Relaxed point defects in Cu2ZnGeTeS3 (Cm)

Each is one defect in a periodic cell, named by the atoms that it adds and removes. Nearby atoms may have rearranged, and its site needn't be the most stable one. Unless it was free, the lattice is the bulk crystal's, which may come from another functional.

One Zn vacancy (Cu16Ge8S24Te8Zn7), relaxed in r2SCAN:
63
Lattice="-0.1241 7.6567 -10.9828 7.9092 -15.3134 10.9851 0.1241 -22.9702 10.9828" pbc="T T T"
S -0.066 3.834 -7.041
Cu -0.047 -2.157 -5.506
Cu -0.047 2.157 -5.506
S 1.887 -1.839 -4.271
Zn 2.012 -3.844 -2.966
Ge 1.803 0 -2.89
S 3.896 -3.821 -1.554
S -0.014 0 -1.518
Te 3.847 -7.657 -1.388
Cu 0.017 -13.629 0.041
Cu 3.898 -9.809 -0.003
Cu 3.898 -5.505 -0.003
Cu 0.017 -1.684 0.041
S 1.931 -13.263 1.216
S 1.946 -9.595 1.202
S 5.823 -9.49 1.228
S 1.946 -5.719 1.202
Ge 1.847 -11.487 2.504
Zn 5.959 -11.486 2.53
Zn 2.085 -7.657 2.523
Ge 1.847 -3.827 2.504
Ge 5.82 -7.657 2.635
Te 0.237 -15.313 3.875
S 3.864 -15.313 3.91
S 0.058 -11.491 3.942
S 3.949 -7.657 3.956
Te 3.875 -19.132 4.115
Te 7.803 -15.313 4.114
Te 3.875 -11.495 4.115
Cu 0.065 -17.345 5.393
Cu 0.065 -13.281 5.393
Cu 3.958 -21.293 5.483
Cu 3.983 -16.928 5.456
Cu 3.983 -13.699 5.456
Cu 3.958 -9.334 5.483
S 2.011 -21.131 6.712
S 5.922 -21.001 6.66
S 5.909 -17.311 6.691
S 2.009 -17.148 6.682
S 2.009 -13.479 6.682
S 5.909 -13.316 6.691
Zn 6.006 -22.97 8
Ge 5.828 -19.163 8.046
Zn 2.136 -19.126 8.017
Ge 1.919 -15.313 8.047
Zn 6.042 -15.313 8.004
Ge 5.828 -11.464 8.046
S 7.89 -22.97 9.425
S 4.02 -19.149 9.429
Te 7.856 -26.799 9.624
Te 3.969 -22.97 9.647
Te 7.856 -19.141 9.624
Cu 3.986 -25.152 11.027
Cu 7.898 -24.631 10.996
Cu 7.898 -21.309 10.996
Cu 3.986 -20.788 11.027
S 5.947 -28.794 12.21
S 2.055 -25.021 12.199
S 5.953 -24.799 12.215
S 5.953 -21.141 12.215
Zn 6.083 -26.798 13.513
Ge 5.803 -22.97 13.621
S 6.046 -32.596 17.643

Ga in place of one Ge atom (Cu24GaGe11S36Te12Zn12, charge -1), relaxed in r2SCAN:
96
Lattice="-11.7397 0 -5.4949 -0.1241 7.6567 -10.9828 -0.1241 -7.6567 -10.9828" pbc="T T T"
Zn -9.874 0.003 -24.905
S -8.055 -0.002 -23.494
Te -4.192 -0.001 -23.371
Cu -8.045 -1.694 -21.969
Cu -8.038 1.691 -21.969
S -6.09 -1.989 -20.792
S -9.993 -1.845 -20.764
S -9.991 1.849 -20.765
S -6.09 1.993 -20.788
Zn -5.96 0.002 -19.486
Zn -9.849 -3.825 -19.448
Ge -10.074 0.002 -19.403
Ge -2.285 0.002 -19.398
Zn -9.849 3.828 -19.447
S -7.984 -3.825 -18.029
S -11.878 -0.002 -18.02
S -4.103 0 -18.036
S -7.984 3.823 -18.029
Te -4.125 -3.829 -17.87
Te -8.016 0.001 -17.875
Te -0.24 -0.001 -17.869
Te -4.124 3.828 -17.87
Cu -11.858 -5.976 -16.47
Cu -7.968 -5.501 -16.466
Cu -7.968 -2.138 -16.481
Cu -0.189 -2.14 -16.476
Cu -4.084 -1.688 -16.481
Cu -11.862 1.688 -16.478
Cu -4.081 1.685 -16.482
Cu -7.972 2.138 -16.477
Cu -0.193 2.136 -16.473
Cu -7.965 5.499 -16.466
Cu -11.862 5.976 -16.467
S -6.03 -5.789 -15.28
S -9.917 -5.67 -15.272
S -9.919 -1.98 -15.28
S -2.14 -1.979 -15.276
S -6.029 -1.837 -15.277
S -6.029 1.845 -15.278
S -9.92 1.984 -15.277
S -2.141 1.985 -15.275
S -9.918 5.676 -15.272
S -6.03 5.792 -15.281
Zn -5.894 -3.861 -13.993
Zn -9.782 0.002 -13.958
Zn -2.002 0.002 -13.956
Zn -5.894 3.867 -13.991
Ge -10.002 -3.828 -13.909
Ge -2.228 -3.825 -13.904
Ge -6.114 0.004 -13.916
Ge -10.001 3.833 -13.91
Ge -2.228 3.83 -13.903
S -11.809 -3.827 -12.53
S -4.034 -3.827 -12.534
S -7.917 -0.002 -12.533
S -11.808 3.823 -12.53
S -4.035 3.823 -12.534
Te -7.951 -3.824 -12.378
Te -0.174 -3.831 -12.369
Te -4.065 0 -12.373
Te -7.951 3.823 -12.378
Te -0.173 3.832 -12.367
Cu -4.014 -5.531 -10.996
Cu -11.797 -2.145 -10.977
Cu -4.012 -2.146 -10.985
Cu -7.908 -1.689 -10.983
Cu -0.126 -1.69 -10.98
Cu -7.903 1.687 -10.986
Cu -4.016 2.143 -10.981
Cu -4.01 5.528 -10.998
S -2.069 -5.81 -9.782
S -5.962 -1.981 -9.784
S -9.854 -1.838 -9.782
S -2.073 -1.838 -9.78
S -9.853 1.842 -9.785
S -2.072 1.843 -9.783
S -5.963 1.988 -9.782
S -2.07 5.814 -9.779
Zn -1.934 -3.835 -8.465
Zn -5.831 0.003 -8.457
Zn -1.934 3.837 -8.464
Ge -6.052 -3.833 -8.421
Ge -9.932 0.003 -8.405
Ge -2.161 0.003 -8.406
Ge -6.051 3.84 -8.421
S -11.744 -0.001 -7.041
S -3.965 -0.001 -7.028
Te -7.888 -0.001 -6.859
Te -0.105 0 -6.873
Cu -3.957 -1.689 -5.481
Cu -3.955 1.686 -5.483
Cu -0.062 2.143 -5.481
S -2.009 -1.988 -4.291
S -2.01 1.994 -4.291
Zn -1.895 0.003 -2.951
Ga -6 0.001 -2.93

Ni in place of one Cu atom (Cu11Ge6NiS18Te6Zn6, charge +1, atomic moments summing to 1.8 μB), loosely relaxed in r2SCAN:
48
Lattice="3.9546 7.6567 5.4926 7.7231 3.8284 -5.4891 -7.8472 3.8284 -5.4937" pbc="T T T"
Zn 1.942 7.646 -8.437
S 3.825 7.67 -7.029
Te -0.106 7.642 -6.841
Cu -0.062 5.487 -5.465
Cu -3.985 5.952 -5.481
Cu 3.866 5.969 -5.474
Cu 3.834 9.352 -5.48
Cu -0.06 9.803 -5.478
Cu 3.832 13.702 -5.516
S -2.023 5.66 -4.281
S 5.841 5.693 -4.318
S -5.931 5.844 -4.251
S 1.897 5.804 -4.291
S 1.883 9.505 -4.295
S -2.018 9.644 -4.304
S 5.771 9.668 -4.289
S 5.776 13.351 -4.299
S 1.887 13.48 -4.305
Zn 2.04 3.82 -2.983
Zn -1.879 7.667 -2.978
Zn 5.925 7.688 -2.979
Zn 2.019 11.492 -2.981
Ge -2.112 3.809 -2.925
Ge 5.718 3.816 -2.923
Ge 1.808 7.659 -2.929
Ge 5.681 11.509 -2.919
S 3.908 3.818 -1.562
S -0.002 7.623 -1.56
S 3.883 11.487 -1.553
S 7.779 7.664 -1.535
Te -0.047 3.791 -1.36
Te 3.861 7.642 -1.388
Te -3.938 7.685 -1.363
Te -0.056 11.473 -1.385
Te 7.735 11.491 -1.387
Ni 0.059 1.599 -0.037
Cu 3.897 5.491 -0.013
Cu -0.004 5.962 0.007
Cu -0.01 9.312 -0.019
Cu 7.79 9.344 0.004
Cu 3.888 9.794 -0.01
S 1.949 5.673 1.169
S 5.833 9.517 1.179
S 1.936 9.653 1.173
Zn 2.009 7.659 2.449
Ge 5.779 7.672 2.524
Ge 1.851 3.886 2.598
S 3.911 7.655 3.873

Ni in place of one Cu atom (Cu11Ge6NiS18Te6Zn6, atomic moments summing to 0.9 μB), loosely relaxed in r2SCAN:
48
Lattice="3.9546 7.6567 5.4926 7.7231 3.8284 -5.4891 -7.8472 3.8284 -5.4937" pbc="T T T"
Zn 1.951 7.68 -8.488
S 3.813 7.682 -7.038
Te -0.108 7.645 -6.878
Cu -0.064 5.494 -5.481
Cu -3.948 5.966 -5.473
Cu 3.821 5.978 -5.481
Cu 3.83 9.369 -5.488
Cu -0.064 9.79 -5.494
Cu 3.82 13.711 -5.515
S -2.001 5.669 -4.268
S 5.787 5.696 -4.322
S -5.935 5.834 -4.334
S 1.872 5.805 -4.271
S 1.877 9.508 -4.298
S -2.012 9.635 -4.297
S 5.769 9.655 -4.29
S 5.767 13.344 -4.309
S 1.878 13.485 -4.293
Zn 2.007 3.815 -2.952
Zn -1.883 7.666 -2.966
Zn 5.908 7.663 -2.981
Zn 2.003 11.494 -2.976
Ge -2.105 3.816 -2.913
Ge 5.691 3.849 -2.929
Ge 1.796 7.664 -2.923
Ge 5.68 11.501 -2.93
S 3.881 11.479 -1.557
S 3.895 3.819 -1.548
S -0.003 7.62 -1.545
S 7.778 7.652 -1.55
Te 3.837 7.647 -1.388
Te -3.955 7.693 -1.386
Te -0.058 11.477 -1.386
Te 7.721 11.493 -1.389
Te -0.068 3.775 -1.341
Ni -0.001 1.602 0.008
Cu 3.895 5.495 0.004
Cu 0.001 5.941 0.008
Cu -0.01 9.321 -0.015
Cu 7.793 9.337 -0.006
Cu 3.89 9.792 0.005
S 1.95 5.682 1.194
S 5.842 9.512 1.182
S 1.933 9.644 1.188
Zn 2.062 7.666 2.503
Ge 1.859 3.837 2.567
Ge 5.754 7.667 2.554
S 3.933 7.724 3.933

Ni in place of one Cu atom (Cu11Ge6NiS18Te6Zn6, charge +2, atomic moments summing to 2.6 μB), loosely relaxed in r2SCAN:
48
Lattice="3.9546 7.6567 5.4926 7.7231 3.8284 -5.4891 -7.8472 3.8284 -5.4937" pbc="T T T"
Zn 1.955 7.64 -8.457
S 3.827 7.658 -7.031
Te -0.107 7.647 -6.833
Cu -0.06 5.477 -5.47
Cu -3.989 5.965 -5.488
Cu 3.876 5.97 -5.481
Cu 3.837 9.336 -5.489
Cu -0.059 9.818 -5.485
Cu 3.833 13.689 -5.517
S -2.025 5.662 -4.282
S 5.848 5.697 -4.295
S -5.943 5.842 -4.254
S 1.905 5.812 -4.283
S 1.889 9.503 -4.296
S -2.017 9.649 -4.292
S 5.77 9.661 -4.286
S 5.78 13.334 -4.299
S 1.889 13.483 -4.293
Zn 2.024 3.822 -2.983
Zn -1.881 7.663 -2.97
Zn 5.909 7.696 -2.975
Zn 2.004 11.491 -2.987
Ge -2.114 3.801 -2.933
Ge 5.713 3.82 -2.92
Ge 1.797 7.667 -2.925
Ge 5.692 11.499 -2.929
S 3.896 3.832 -1.557
S -0.002 7.621 -1.555
S 3.877 11.496 -1.557
S 7.777 7.651 -1.541
Te -0.056 3.827 -1.36
Te -3.938 7.671 -1.37
Te 3.845 7.657 -1.378
Te -0.053 11.475 -1.384
Te 7.73 11.474 -1.377
Ni 0.045 1.598 -0.038
Cu 3.904 5.492 -0.015
Cu -0.002 5.973 0.014
Cu -0.007 9.312 -0.024
Cu 7.793 9.32 -0.004
Cu 3.887 9.822 -0.025
S 1.954 5.674 1.17
S 5.835 9.517 1.17
S 1.936 9.641 1.174
Zn 2.022 7.651 2.459
Ge 5.79 7.68 2.531
Ge 1.867 3.887 2.595
S 3.928 7.646 3.878

Ni in place of one Cu atom (Cu23Ge12NiS36Te12Zn12, charge -1), relaxed in r2SCAN:
96
Lattice="-11.7397 0 -5.4949 -0.1241 7.6567 -10.9828 -0.1241 -7.6567 -10.9828" pbc="T T T"
Zn -9.924 0.039 -24.984
S -8.054 -0.002 -23.529
Te -4.186 0.002 -23.353
Cu -8.043 -1.681 -21.968
Cu -8.024 1.679 -21.969
S -6.094 -1.984 -20.773
S -9.991 -1.84 -20.767
S -9.984 1.839 -20.777
S -6.074 1.986 -20.774
Zn -9.851 3.825 -19.462
Zn -9.867 -3.832 -19.437
Ge -10.076 0.001 -19.402
Zn -5.957 0.004 -19.449
Ge -2.307 0.043 -19.42
S -7.987 -3.832 -18.019
S -4.116 -0.003 -18.01
S -7.986 3.825 -18.026
Te -4.13 -3.832 -17.862
Te -8.027 -0.002 -17.867
Te -0.236 -0.001 -17.888
Te -4.115 3.827 -17.877
Ni -11.834 -5.971 -16.475
Cu -7.99 -5.505 -16.451
Cu -7.976 -2.146 -16.472
Cu -0.19 -2.134 -16.484
Cu -4.092 -1.688 -16.473
Cu -4.085 1.692 -16.477
Cu -7.979 2.139 -16.475
Cu -0.189 2.133 -16.489
Cu -7.969 5.52 -16.483
S -6.029 -5.814 -15.275
S -9.983 -5.681 -15.346
S -9.927 -1.98 -15.278
S -2.145 -1.963 -15.293
S -6.036 -1.839 -15.273
S -6.034 1.849 -15.275
S -9.927 1.987 -15.274
S -2.138 1.994 -15.283
S -9.922 5.672 -15.286
S -6.026 5.812 -15.277
Zn -9.788 -0.008 -13.96
Zn -2.006 0.007 -13.974
Zn -5.896 3.833 -13.954
Ge -10.001 -3.859 -13.932
Zn -5.886 -3.829 -13.95
Ge -2.198 -3.807 -13.895
Ge -6.117 0.004 -13.905
Ge -10.01 3.836 -13.91
Ge -2.218 3.835 -13.908
S -11.817 -3.835 -12.55
S -4.024 -3.832 -12.529
S -7.923 0 -12.526
S -0.146 -0.002 -12.534
S -11.817 3.824 -12.532
S -4.028 3.824 -12.532
Te -7.951 -3.834 -12.374
Te -4.065 0 -12.371
Te -7.962 3.827 -12.369
Te -0.171 3.858 -12.367
Te -0.167 -3.895 -12.319
Cu -3.977 -5.523 -10.969
Cu -11.799 -2.158 -10.997
Cu -4.013 -2.148 -10.982
Cu -7.911 -1.694 -10.985
Cu -0.129 -1.713 -11.003
Cu -7.914 1.684 -10.974
Cu -0.124 1.699 -10.998
Cu -4.019 2.14 -10.978
Cu -4.015 5.515 -10.985
Cu -0.129 6.023 -10.97
S -1.98 -5.803 -9.864
S -5.966 -1.983 -9.784
S -9.858 -1.863 -9.801
S -2.069 -1.842 -9.79
S -9.86 1.84 -9.774
S -2.071 1.848 -9.784
S -5.968 1.991 -9.782
S -2.08 5.816 -9.778
Zn -1.927 -3.866 -8.506
Zn -5.84 0.001 -8.457
Zn -1.941 3.846 -8.473
Ge -6.052 -3.831 -8.417
Ge -9.987 -0.017 -8.397
Ge -2.162 -0.002 -8.417
Ge -6.058 3.834 -8.412
S -3.968 -0.001 -7.036
Te -7.906 0.012 -6.875
Te -0.113 0.001 -6.876
Cu -3.951 -1.695 -5.491
Cu -3.949 1.683 -5.482
Cu -0.062 2.144 -5.478
S -2.005 -1.978 -4.29
S -2.011 1.996 -4.284
Zn -1.848 0.015 -2.957
Ge -5.989 0.001 -2.921
S -0.032 0.081 -1.484

Ag in place of one Cu atom (AgCu11Ge6S18Te6Zn6, charge -2), loosely relaxed in r2SCAN:
48
Lattice="3.9546 7.6567 5.4926 7.7231 3.8284 -5.4891 -7.8472 3.8284 -5.4937" pbc="T T T"
Zn 2.039 7.813 -8.391
S 3.883 7.64 -6.996
Te -0.105 7.665 -6.855
Cu 3.741 5.846 -5.578
Cu -3.906 6 -5.472
Cu 3.869 13.798 -5.472
Cu -0.092 5.555 -5.405
Cu 3.925 9.244 -5.386
Cu 0.022 9.766 -5.415
S 1.871 5.821 -4.282
S 5.913 9.178 -4.326
S -1.951 9.592 -4.273
S 1.906 13.464 -4.318
S 5.582 5.569 -4.203
S -2.022 5.741 -4.221
S 1.95 9.469 -4.247
S -5.736 5.966 -4.131
Ge 5.381 11.503 -3.338
Zn 2.076 3.807 -3.054
Ge -2.089 3.846 -2.926
Ge 5.695 3.754 -2.896
Zn 6.012 7.467 -2.899
Ge 1.835 7.636 -2.866
Zn 2.086 11.505 -2.941
Zn -1.861 7.67 -2.843
Te 7.528 11.473 -1.585
Te 0.015 3.805 -1.508
S 3.892 3.824 -1.539
S 7.875 7.622 -1.464
S 0.036 7.661 -1.451
Te -0.055 11.568 -1.471
S 3.806 11.536 -1.425
Te 3.874 7.648 -1.33
Te -3.873 7.672 -1.188
Cu 7.824 9.429 -0.064
Cu 3.943 5.494 0.042
Cu 0.043 5.876 -0.02
Cu -0.014 9.449 -0.046
Cu 3.891 9.815 0.017
Ag 0.029 1.523 0.09
S 5.867 9.509 1.111
S -1.886 9.985 1.108
S 1.982 5.695 1.189
S 1.916 9.703 1.165
Zn 1.911 7.719 2.452
Ge 5.758 7.673 2.485
Ge 1.971 3.955 2.683
S 3.89 7.535 3.688

Ag in place of one Cu atom (AgCu11Ge6S18Te6Zn6, charge -1, atomic moments summing to 0.7 μB), loosely relaxed in r2SCAN:
48
Lattice="3.9546 7.6567 5.4926 7.7231 3.8284 -5.4891 -7.8472 3.8284 -5.4937" pbc="T T T"
Zn 1.987 7.726 -8.44
S 3.843 7.645 -7.027
Te -0.113 7.661 -6.873
Cu 3.763 5.937 -5.513
Cu -3.919 5.991 -5.499
Cu 3.853 9.288 -5.452
Cu -0.016 9.788 -5.47
Cu 3.844 13.695 -5.471
Cu -0.09 5.538 -5.444
S -2.028 5.719 -4.268
S 1.854 5.831 -4.29
S 5.811 9.429 -4.332
S 1.905 9.507 -4.272
S -1.978 9.607 -4.316
S 1.9 13.473 -4.284
S 5.606 5.666 -4.177
S -5.76 5.902 -4.177
Zn 2.023 3.814 -3.04
Ge 5.585 11.509 -3.041
Ge -2.112 3.846 -2.941
Ge 5.672 3.806 -2.897
Zn 5.926 7.631 -2.915
Zn -1.889 7.672 -2.92
Ge 1.801 7.664 -2.902
Zn 2.053 11.499 -2.943
S 3.861 3.823 -1.555
Te -0.042 3.832 -1.474
S 7.817 7.649 -1.515
S 0.001 7.667 -1.515
S 3.821 11.503 -1.452
Te -0.075 11.524 -1.437
Te 7.693 11.484 -1.435
Te -3.926 7.66 -1.292
Te 3.826 7.657 -1.341
Ag 0.002 1.524 0.047
Cu 3.908 5.492 0.011
Cu -0.006 5.926 -0.02
Cu -0.018 9.397 -0.032
Cu 7.819 9.368 -0.01
Cu 3.872 9.798 0.029
S 5.849 9.5 1.134
S -1.922 9.753 1.135
S 1.941 5.661 1.161
S 1.904 9.674 1.176
Zn 1.977 7.672 2.429
Ge 5.758 7.65 2.492
Ge 1.907 3.902 2.63
S 3.907 7.497 3.719

Ag in place of one Cu atom (AgCu23Ge12S36Te12Zn12), relaxed in r2SCAN:
96
Lattice="-11.7397 0 -5.4949 -0.1241 7.6567 -10.9828 -0.1241 -7.6567 -10.9828" pbc="T T T"
Zn -9.885 -0.009 -24.911
S -8.027 -0.008 -23.487
Te -4.172 0.001 -23.367
Cu -11.923 -2.138 -21.968
Cu -8.017 -1.698 -21.954
Cu -8.049 1.681 -21.957
S -6.077 -1.981 -20.767
S -9.972 -1.838 -20.782
S -9.992 1.838 -20.762
S -6.122 1.973 -20.753
Zn -9.841 -3.833 -19.481
Ge -10.071 -0.004 -19.397
Zn -5.961 -0.005 -19.432
Ge -2.32 -0.007 -19.361
Zn -9.854 3.826 -19.446
S -7.978 -3.819 -18.042
S -11.876 -0.004 -18.018
S -4.115 -0.019 -17.98
S -7.992 3.834 -18.017
Te -4.129 -3.83 -17.863
Te -8.034 -0.002 -17.851
Te -0.245 0.009 -17.862
Te -4.161 3.831 -17.831
Cu -7.893 -5.495 -16.499
Cu -7.969 -2.15 -16.473
Cu -11.86 -1.687 -16.461
Cu -4.087 -1.707 -16.454
Cu -11.857 1.675 -16.467
Cu -4.077 1.682 -16.457
Cu -7.97 2.142 -16.471
Cu -0.189 2.137 -16.461
Cu -7.968 5.521 -16.473
Cu -11.861 5.955 -16.463
Ag -11.844 -6.123 -16.419
S -5.983 -5.823 -15.279
S -9.915 -1.987 -15.271
S -2.139 -1.984 -15.285
S -6.031 -1.857 -15.269
S -6.031 1.837 -15.272
S -9.915 1.986 -15.274
S -2.133 1.972 -15.266
S -9.918 5.681 -15.277
S -6.03 5.82 -15.266
S -9.738 -5.652 -15.18
Zn -5.886 -3.841 -13.96
Zn -9.784 -0.001 -13.957
Zn -5.895 3.828 -13.959
Ge -9.97 -3.803 -13.872
Ge -2.217 -3.824 -13.917
Ge -6.111 -0.007 -13.909
Zn -2.002 -0.011 -13.949
Ge -10.005 3.834 -13.91
Ge -2.223 3.821 -13.908
S -11.802 -3.838 -12.527
S -4.023 -3.825 -12.533
S -7.916 -0.001 -12.533
S -11.814 3.837 -12.539
S -4.03 3.831 -12.53
Te -0.167 -3.798 -12.406
Te -4.072 -0.004 -12.363
Te -7.962 3.831 -12.373
Te -0.182 3.812 -12.362
Te -7.926 -3.826 -12.346
Cu -4.087 -5.519 -10.999
Cu -11.784 -2.151 -10.986
Cu -4.004 -2.15 -10.976
Cu -7.866 -1.686 -10.991
Cu -7.892 1.683 -10.993
Cu -11.787 2.141 -11.003
Cu -4.011 2.139 -10.984
Cu -4.007 5.519 -10.985
S -5.947 -1.985 -9.773
S -9.815 -1.87 -9.824
S -2.065 -1.852 -9.771
S -9.847 1.832 -9.812
S -2.072 1.838 -9.787
S -5.956 1.982 -9.788
S -2.071 5.824 -9.779
S -2.243 -5.8 -9.678
Ge -9.919 -0.031 -8.476
Zn -5.836 0.002 -8.461
Zn -1.94 3.832 -8.473
Ge -6.059 -3.832 -8.412
Zn -1.955 -3.808 -8.417
Ge -2.158 -0.001 -8.417
Ge -6.041 3.831 -8.426
S -3.967 0 -7.043
Te -7.91 0.008 -6.879
Te -0.117 -0.005 -6.88
Cu -3.974 -1.678 -5.492
Cu -3.931 1.68 -5.506
S -2.022 -2.024 -4.336
S -1.991 1.999 -4.317
Zn -1.914 -0.014 -3.069
Ge -5.98 0.003 -2.914
S -0.026 -0.175 -1.722

Ru in place of one Cu atom (Cu11Ge6RuS18Te6Zn6, charge +1), loosely relaxed in r2SCAN:
48
Lattice="3.9546 7.6567 5.4926 7.7231 3.8284 -5.4891 -7.8472 3.8284 -5.4937" pbc="T T T"
Zn 1.973 7.657 -8.348
S 3.864 7.681 -6.981
Te -0.128 7.64 -6.832
Cu -4.054 5.914 -5.454
Cu 3.92 5.955 -5.461
Cu 3.838 9.385 -5.463
Cu -0.06 9.8 -5.478
Cu 3.876 13.8 -5.502
Cu -0.078 5.494 -5.431
S 5.964 5.684 -4.423
S -2.053 5.651 -4.266
S 1.914 5.786 -4.295
S 1.879 9.514 -4.293
S -2.032 9.627 -4.331
S 5.768 9.677 -4.267
S 5.783 13.397 -4.262
S 1.889 13.478 -4.3
S -5.892 5.893 -4.101
Zn 2.053 3.805 -2.983
Zn -1.879 7.667 -2.991
Zn 5.982 7.655 -3.022
Zn 1.984 11.501 -2.967
Ge -2.099 3.779 -2.921
Ge 5.742 3.83 -2.943
Ge 1.825 7.653 -2.948
Ge 5.643 11.523 -2.905
S 3.922 3.787 -1.574
S 0.013 7.594 -1.582
S 7.788 7.686 -1.51
S 3.848 11.488 -1.538
Te 3.885 7.609 -1.444
Te -0.145 11.464 -1.411
Te 7.703 11.502 -1.394
Te -0.012 3.779 -1.299
Te -3.889 7.747 -1.314
Ru 0.256 1.533 -0.086
Cu 3.892 5.467 -0.042
Cu -0.023 5.99 0.031
Cu -0.045 9.29 -0.049
Cu 7.785 9.373 0.029
Cu 3.871 9.75 -0.048
S 1.947 5.651 1.142
S 1.909 9.643 1.125
S 5.805 9.52 1.16
Zn 1.898 7.649 2.352
Ge 5.693 7.663 2.489
Ge 1.898 3.951 2.682
S 3.759 7.636 3.805

Ru in place of one Cu atom (Cu11Ge6RuS18Te6Zn6, charge +3), loosely relaxed in r2SCAN:
48
Lattice="3.9546 7.6567 5.4926 7.7231 3.8284 -5.4891 -7.8472 3.8284 -5.4937" pbc="T T T"
Zn 1.967 7.622 -8.384
S 3.849 7.673 -6.996
Te -0.109 7.652 -6.823
Cu -0.062 5.492 -5.453
Cu -4.023 5.936 -5.465
Cu 3.908 5.959 -5.498
Cu 3.853 9.377 -5.487
Cu -0.049 9.844 -5.502
Cu 3.885 13.785 -5.486
S 5.922 5.681 -4.411
S -2.035 5.65 -4.282
S 1.925 5.791 -4.293
S 1.896 9.516 -4.306
S -2.021 9.645 -4.339
S 5.798 9.685 -4.296
S 5.81 13.366 -4.272
S 1.905 13.471 -4.3
S -5.901 5.866 -4.165
Zn 2.084 3.8 -3.011
Zn -1.872 7.679 -3
Ge 1.839 7.665 -2.958
Zn 5.956 7.701 -3.03
Zn 2.004 11.489 -2.982
Ge -2.116 3.787 -2.933
Ge 5.745 3.805 -2.932
Ge 5.681 11.514 -2.915
S 3.923 3.799 -1.564
S 0.024 7.604 -1.589
S 7.794 7.677 -1.56
S 3.874 11.509 -1.551
Te 3.892 7.657 -1.423
Te -0.102 11.478 -1.396
Te 7.724 11.462 -1.368
Te -0.008 3.797 -1.335
Te -3.888 7.74 -1.329
Ru 0.171 1.608 -0.068
Cu 3.9 5.502 -0.071
Cu -0.033 9.294 -0.075
Cu 0.016 5.988 -0.004
Cu 7.799 9.302 0.017
Cu 3.867 9.825 -0.035
S 1.974 5.688 1.14
S 5.821 9.519 1.155
S 1.914 9.649 1.151
Zn 1.935 7.664 2.394
Ge 5.748 7.669 2.479
Ge 1.911 3.955 2.637
S 3.839 7.642 3.844

Ru in place of one Cu atom (Cu11Ge6RuS18Te6Zn6, charge -1), loosely relaxed in r2SCAN:
48
Lattice="3.9546 7.6567 5.4926 7.7231 3.8284 -5.4891 -7.8472 3.8284 -5.4937" pbc="T T T"
Zn 2.079 7.569 -8.6
Te -0.019 7.717 -6.972
S 3.857 7.688 -7.046
Cu -3.494 5.931 -5.715
Cu 0.033 5.553 -5.563
Cu 3.814 9.48 -5.59
Cu 3.763 13.634 -5.621
Cu 3.828 6.016 -5.504
Cu -0.16 9.808 -5.447
S -5.31 5.587 -4.453
S 1.858 9.475 -4.369
S 5.726 13.264 -4.363
S 1.907 5.803 -4.254
S 5.764 5.852 -4.308
S -2.092 9.615 -4.26
S 5.719 9.661 -4.299
S 1.879 13.508 -4.309
S -1.809 5.633 -4.215
Ge 9.038 7.404 -3.3
Zn 2.067 11.46 -3.071
Ge 5.742 3.907 -2.99
Ge -2.016 3.771 -2.865
Zn 2.046 3.809 -2.902
Zn -2.084 7.646 -2.917
Ge 1.72 7.682 -2.935
Zn 5.814 7.75 -2.857
Ge 5.698 11.48 -2.942
S 3.984 3.869 -1.553
Te -4.29 7.703 -1.569
S -0.108 7.66 -1.593
S 3.894 11.486 -1.571
Te 0.037 11.406 -1.472
S 7.617 7.73 -1.416
Te 7.716 11.504 -1.357
Te 3.722 7.667 -1.349
Te 0.04 3.867 -1.19
Cu -0.007 9.3 0.009
Cu 3.868 9.817 0.033
Cu 3.817 5.517 0.052
Cu 0.004 6.128 0.067
Cu 7.737 9.395 0.105
Ru 0.292 1.971 0.491
S 1.927 9.604 1.248
S 1.888 5.731 1.259
S 5.786 9.529 1.268
Zn 2.138 7.634 2.635
Ge 5.714 7.666 2.644
S 3.984 7.896 4.162

Ru in place of one Cu atom (Cu11Ge6RuS18Te6Zn6, charge -3), loosely relaxed in r2SCAN:
48
Lattice="3.9546 7.6567 5.4926 7.7231 3.8284 -5.4891 -7.8472 3.8284 -5.4937" pbc="T T T"
Zn 2.079 7.258 -8.422
Te -0.03 7.613 -6.951
S 3.921 7.644 -6.978
Cu 3.863 9.523 -5.653
Cu -3.861 5.818 -5.573
Cu -0.006 9.775 -5.582
Cu 3.768 13.659 -5.569
Cu 0.01 5.504 -5.501
Cu 3.941 5.978 -5.425
S -1.959 9.436 -4.512
S 1.929 9.516 -4.397
S 5.726 13.138 -4.377
S -1.943 5.648 -4.334
S 1.949 5.821 -4.288
S 5.916 5.901 -4.3
S 5.767 9.636 -4.323
S 1.866 13.44 -4.263
S -5.514 5.297 -4.153
Zn -2.041 7.655 -3.067
Ge 1.775 7.709 -2.983
Zn 1.964 11.45 -3.012
Ge -2.044 3.845 -2.921
Zn 2.045 3.797 -2.922
Ge 5.674 3.876 -2.925
Zn 5.881 7.744 -2.867
Ge 5.691 11.406 -2.918
S -0.076 7.718 -1.689
Te -4.215 7.765 -1.645
S 3.867 11.464 -1.574
S 3.857 3.782 -1.461
S 7.7 7.743 -1.455
Te -0.124 11.391 -1.529
Te 3.77 7.677 -1.374
Te -0.003 4.059 -1.302
Te 7.727 11.501 -1.348
Cu 3.829 5.514 0.029
Cu 0.012 9.32 -0.002
Cu 3.886 9.832 0.049
Cu 0.068 6.289 0.072
Cu 7.753 9.387 0.107
Ru 0.319 2.216 0.41
S 1.954 5.966 1.276
S 1.936 9.635 1.26
S 5.799 9.564 1.256
Ge 1.387 3.706 2.123
Ge 5.45 7.523 2.547
Zn 2.245 7.768 2.754
S 3.899 8.049 4.436
